Relaxed surfaces of Rb2Zn5Sb4 (Cmcm)

Miller indices refer to the conventional cell with roughly a = 12.3 Å, b = 7.5 Å, c = 12.4 Å. A slab's termination, or an adsorbate's site, needn't be the most stable one. Unless it was free, the lattice is the bulk crystal's, which may come from another functional.

A (001) slab (4 Rb, 8 Sb and 10 Zn atoms), relaxed in r2SCAN with the first 9 atoms held:
22
Lattice="7.279 0 0 -3.3052 6.4853 0 0 0 26.6199" pbc="T T F"
Zn 6.194 1.596 12.432
Zn 1.95 3.182 12.432
Sb 4.609 3.761 12.432
Sb 1.258 5.814 12.432
Zn -1.39 6.243 12.432
Zn 3.335 5.443 14.187
Sb 0.878 1.432 14.304
Rb 4.348 1.796 15.551
Rb -0.374 4.689 15.551
Sb 2.896 4.726 7.888
Zn 0.146 0.238 8.578
Rb 4.223 1.515 9.259
Rb -0.568 4.45 9.259
Zn 2.957 4.826 10.497
Sb 0.909 1.484 10.616
Sb 3.094 5.049 16.907
Zn 0.659 1.075 17.018
Zn 1.875 3.06 18.235
Zn 5.343 0.589 18.298
Zn -1.902 5.028 18.298
Sb 2.803 0.703 18.883
Sb -0.646 2.817 18.883

A (100) slab (8 Rb, 16 Sb and 20 Zn atoms), relaxed in r2SCAN:
44
Lattice="7.6059 0 0 0 12.475 0 0 0 27.6437" pbc="T T F"
Rb 0 0 7.912
Rb 0 6.237 7.912
Sb 1.814 3.119 8.586
Sb 5.792 9.356 8.586
Zn 4.206 3.119 9.571
Zn 3.4 9.356 9.571
Zn 2.199 1.354 10.634
Zn 2.199 4.883 10.634
Zn 5.407 7.592 10.634
Zn 5.407 11.121 10.634
Sb 5.638 1.25 10.719
Zn 0.016 3.119 10.711
Sb 5.638 4.987 10.719
Sb 1.968 7.488 10.719
Zn 7.589 9.356 10.711
Sb 1.968 11.225 10.719
Zn 4.709 3.119 12.488
Zn 2.897 9.356 12.488
Sb 1.941 3.119 12.709
Sb 5.665 9.356 12.709
Rb 0 0 13.617
Rb 0 6.237 13.617
Rb 3.803 0 14.026
Rb 3.803 6.237 14.026
Sb 5.744 3.119 14.935
Sb 1.862 9.356 14.935
Zn 0.906 3.119 15.156
Zn 6.7 9.356 15.156
Sb 1.835 1.25 16.925
Zn 3.819 3.119 16.933
Sb 1.835 4.987 16.925
Sb 5.771 7.488 16.925
Zn 3.787 9.356 16.933
Sb 5.771 11.225 16.925
Zn 6.002 1.354 17.01
Zn 6.002 4.883 17.01
Zn 1.604 7.592 17.01
Zn 1.604 11.121 17.01
Zn 0.403 3.119 18.073
Zn 7.203 9.356 18.073
Sb 5.617 3.119 19.058
Sb 1.989 9.356 19.058
Rb 3.803 0 19.732
Rb 3.803 6.237 19.732

A (010) slab (12 Rb, 24 Sb and 30 Zn atoms), relaxed in r2SCAN with the first 28 atoms held:
66
Lattice="12.413 0 0 0 12.475 0 0 0 27.3089" pbc="T T F"
Zn 0 3.119 11.682
Rb 2.769 0 11.753
Rb 9.644 0 11.753
Rb 2.769 6.237 11.753
Rb 9.644 6.237 11.753
Zn 0 9.356 11.824
Zn 4.447 3.119 12.547
Zn 7.966 3.119 12.547
Zn 6.207 7.601 12.975
Zn 6.207 11.111 12.975
Sb 6.207 1.247 13.433
Sb 6.207 4.991 13.433
Sb 1.965 3.119 13.565
Sb 10.448 3.119 13.565
Sb 4.241 9.356 13.744
Sb 8.172 9.356 13.744
Sb 0 7.484 13.876
Sb 0 11.228 13.876
Zn 0 1.364 14.334
Zn 0 4.874 14.334
Zn 1.759 9.356 14.762
Zn 10.654 9.356 14.762
Zn 6.207 3.119 15.485
Rb 3.438 0 15.556
Rb 8.975 0 15.556
Rb 3.438 6.237 15.556
Rb 8.975 6.237 15.556
Zn 6.207 9.356 15.627
Rb 9.109 6.283 7.908
Rb 3.304 12.429 7.908
Zn 6.207 9.356 8.519
Sb 0.013 1.208 9.494
Sb 12.4 5.03 9.494
Zn 1.778 3.144 9.621
Zn 10.635 3.094 9.621
Sb 4.295 3.131 9.765
Sb 8.118 3.107 9.765
Sb 1.989 9.357 9.797
Sb 10.424 9.355 9.797
Zn 0.005 7.579 9.869
Zn 12.408 11.134 9.869
Sb 6.193 7.396 10.167
Sb 6.22 11.316 10.167
Zn 6.198 1.432 10.354
Zn 6.215 4.805 10.354
Zn 8.025 9.333 10.979
Zn 4.388 9.38 10.979
Zn 1.818 3.095 16.33
Zn 10.595 3.142 16.33
Zn 12.404 7.67 16.955
Zn 0.009 11.043 16.955
Sb 12.4 1.159 17.142
Sb 0.013 5.079 17.142
Zn 6.211 1.341 17.439
Zn 6.202 4.896 17.439
Sb 4.218 3.118 17.512
Sb 8.195 3.12 17.512
Sb 1.912 9.344 17.544
Sb 10.501 9.368 17.544
Zn 4.428 9.331 17.688
Zn 7.985 9.381 17.688
Sb 6.22 7.445 17.814
Sb 6.193 11.267 17.814
Zn 0 3.119 18.79
Rb 2.903 0.046 19.401
Rb 9.51 6.192 19.401
